Relaxed crystal structures

Zr4GeC2 (Cmcm), relaxed in r2SCAN:
{"group": "Cmcm", "cell": {"a": 3.461, "b": 11.269, "c": 11.752}, "sites": [["Zr", "4a", 0, 0, 0], ["Zr", "4c", 0, 0.4264, 0.25], ["Zr", "8f", 0, 0.2636, 0.6079], ["Ge", "4c", 0, 0.1084, 0.25], ["C", "8f", 0, 0.3638, 0.0612]]}

Hf4GeC2 (Cmcm), relaxed in r2SCAN:
{"group": "Cmcm", "cell": {"a": 3.397, "b": 11.133, "c": 11.566}, "sites": [["Hf", "4a", 0, 0, 0], ["Hf", "4c", 0, 0.4245, 0.25], ["Hf", "8f", 0, 0.2628, 0.6081], ["Ge", "4c", 0, 0.1082, 0.25], ["C", "8f", 0, 0.3643, 0.061]]}

Zr4PbC2 (Cmcm), relaxed in r2SCAN:
{"group": "Cmcm", "cell": {"a": 3.48, "b": 11.615, "c": 12.212}, "sites": [["Zr", "4a", 0, 0, 0], ["Zr", "4c", 0, 0.4082, 0.25], ["Zr", "8f", 0, 0.2574, 0.6006], ["Pb", "4c", 0, 0.1083, 0.25], ["C", "8f", 0, 0.3651, 0.06]]}

Zr4SnC2 (Cmcm), relaxed in r2SCAN:
{"group": "Cmcm", "cell": {"a": 3.467, "b": 11.549, "c": 12.146}, "sites": [["Zr", "4a", 0, 0, 0], ["Zr", "4c", 0, 0.4108, 0.25], ["Zr", "8f", 0, 0.2592, 0.6017], ["Sn", "4c", 0, 0.1084, 0.25], ["C", "8f", 0, 0.3647, 0.0602]]}
